Relaxed surfaces of GaSb (F-43m)

Miller indices refer to the conventional cell with roughly a = 6.1 Å. A slab's termination, or an adsorbate's site, needn't be the most stable one. Unless it was free, the lattice is the bulk crystal's, which may come from another functional.

A (110) slab (4 Ga and 4 Sb atoms), relaxed in r2SCAN:
8
Lattice="4.3356 0 0 0 6.1315 0 0 0 20.7834" pbc="T T F"
Sb 2.168 1.564 6.854
Ga 0 0.296 7.659
Ga 2.168 2.893 9.178
Sb 0 4.44 9.376
Sb 2.168 1.374 11.407
Ga 0 5.958 11.605
Ga 2.168 3.362 13.125
Sb 0 4.63 13.929

A (110) slab with OH added as an adsorbate (8 Ga, 1 H, 1 O and 8 Sb atoms, net moment 0.8 μB), relaxed in r2SCAN with the first 8 atoms held:
18
Lattice="4.3356 6.1315 0 -4.3356 6.1315 0 0 0 20.7834" pbc="T T F"
Sb -2.168 7.696 5.604
Sb 2.168 7.696 5.604
Ga 0 0.296 6.409
Ga 0 6.428 6.409
Ga -2.168 9.024 7.928
Ga 2.168 9.024 7.928
Sb 0 4.44 8.126
Sb 0 10.572 8.126
Sb 2.172 7.491 10.156
Sb -2.18 7.567 10.162
Ga -0.032 5.974 10.332
Ga 0.037 12.066 10.374
Ga -2.216 3.346 11.887
Ga -1.88 9.059 12.37
Sb 0.095 4.425 12.471
Sb 0.051 10.834 12.727
H -2.499 7.251 13.782
O -1.818 7.932 13.782

A (110) slab (8 Ga and 8 Sb atoms), relaxed in r2SCAN with the first 8 atoms held:
16
Lattice="4.3356 6.1315 0 -4.3356 6.1315 0 0 0 20.7834" pbc="T T F"
Sb -2.168 7.696 5.604
Sb 2.168 7.696 5.604
Ga 0 0.296 6.409
Ga 0 6.428 6.409
Ga -2.168 9.024 7.928
Ga 2.168 9.024 7.928
Sb 0 4.44 8.126
Sb 0 10.572 8.126
Sb -2.168 7.501 10.158
Sb 2.168 7.505 10.156
Ga 0.001 5.951 10.357
Ga -0.004 12.085 10.358
Ga -2.148 3.366 11.872
Ga 2.185 3.354 11.881
Sb 0.016 4.627 12.682
Sb 0.013 10.758 12.683
